Relaxed surfaces of CsMg4P3 (P4/mmm)

Miller indices refer to the conventional cell with roughly a = 4.4 Å, c = 10.6 Å. A slab's termination, or an adsorbate's site, needn't be the most stable one. Unless it was free, the lattice is the bulk crystal's, which may come from another functional.

A (100) slab (3 Cs, 12 Mg and 9 P atoms), relaxed in r2SCAN+rVV10:
24
Lattice="4.3582 0 0 0 10.4557 0 0 0 29.4546" pbc="T T F"
Mg 0 7.431 8.13
P 2.179 8.478 8.289
P 0 5.473 10.379
Mg 2.179 7.227 10.377
Cs 0 0.091 10.453
Mg 2.179 4.177 10.529
P 2.179 2.483 12.356
Mg 0 3.737 12.48
Mg 0 6.934 12.593
P 2.179 8.21 12.712
Mg 2.179 3.606 14.646
Cs 0 0 14.727
P 0 5.228 14.727
Mg 2.179 6.85 14.808
P 2.179 2.246 16.742
Mg 0 3.522 16.861
Mg 0 6.719 16.975
P 2.179 7.972 17.098
Mg 2.179 6.279 18.926
Cs 0 10.365 19.002
Mg 2.179 3.229 19.078
P 0 4.983 19.075
P 2.179 1.977 21.166
Mg 0 3.025 21.324

A (100) slab (5 Cs, 20 Mg and 15 P atoms), relaxed in r2SCAN+rVV10 with the first 12 atoms held:
40
Lattice="4.3582 0 0 0 10.4557 0 0 0 38.171" pbc="T T F"
P 2.179 2.352 16.906
Mg 0 3.604 16.906
Mg 0 6.851 16.906
P 2.179 8.104 16.906
Cs 0 0 19.086
Mg 2.179 3.604 19.086
P 0 5.228 19.086
Mg 2.179 6.851 19.086
P 2.179 2.352 21.265
Mg 0 3.604 21.265
Mg 0 6.851 21.265
P 2.179 8.104 21.265
Mg 0 7.368 8.056
P 2.179 8.399 8.233
Mg 2.179 7.136 10.315
P 0 5.371 10.378
Cs 0 0.024 10.451
Mg 2.179 4.089 10.58
P 2.179 2.43 12.444
Mg 0 3.686 12.535
Mg 0 6.897 12.54
P 2.179 8.17 12.625
Mg 2.179 3.605 14.715
P 0 5.219 14.741
Mg 2.179 6.85 14.737
Cs 0 0.005 14.752
Mg 2.179 3.605 23.434
P 0 5.237 23.43
Cs 0 10.451 23.419
Mg 2.179 6.85 23.456
P 2.179 2.286 25.546
Mg 0 3.559 25.631
Mg 0 6.769 25.636
P 2.179 8.026 25.727
Mg 2.179 6.367 27.591
Cs 0 10.432 27.72
P 0 5.084 27.793
Mg 2.179 3.319 27.856
P 2.179 2.057 29.938
Mg 0 3.088 30.115
